Relaxed structures: I4/mmm In(101) on R-3m Al4C3(0001)

1 cell of In(101) on 1 of Al4C3(0001), with [1-1-1] along [1-210]; the film is strained by +0.7% and +0.1% in the plane and −0.5% along its normal. The learned potential PET-MAD placed the film on the substrate, for up to three pairs of terminations. DFT then relaxed up to 6 Å on each side of the interface, with the rest of the substrate held and the rest of the film rigid, and the same atoms of each slab alone.

The interface (Al12C9In5), relaxed in r2SCAN+rVV10:
26
Lattice="3.3304 0 0 -1.6652 2.8842 0 0 0 50.4" pbc="T T F"
Al -0.002 1.918 7.033
C 1.663 2.879 7.27
Al -1.663 2.881 9.212
C 0 1.919 10.219
Al 1.667 0.957 11.2
C 1.665 0.961 13.109
Al 0 1.923 13.446
Al 1.665 0.961 15.265
C 0 1.923 15.602
Al 0 1.923 17.514
C 1.665 0.961 18.506
Al 0 0 19.497
C 0 0 21.409
Al 1.665 0.961 21.746
Al 0 0 23.564
C 1.665 0.961 23.902
Al 1.668 0.963 25.814
C 0.004 0.002 26.81
Al 0.004 1.926 27.801
C 0.005 1.928 29.737
Al 0.005 0.005 30.032
In 0.017 1.92 32.5
In 0.08 1.927 35.506
In 1.735 0.986 38.064
In 0.093 0.031 40.675
In 0.113 1.968 43.371

The strained slab of I4/mmm In(101) alone (In5), relaxed in r2SCAN+rVV10:
5
Lattice="3.3304 0 0 -1.6652 2.8842 0 0 0 24" pbc="T T F"
In 0.007 0.084 6.715
In 0.238 1.875 9.399
In 1.79 0.982 11.988
In 0.147 0.027 14.6
In 0.167 1.964 17.296
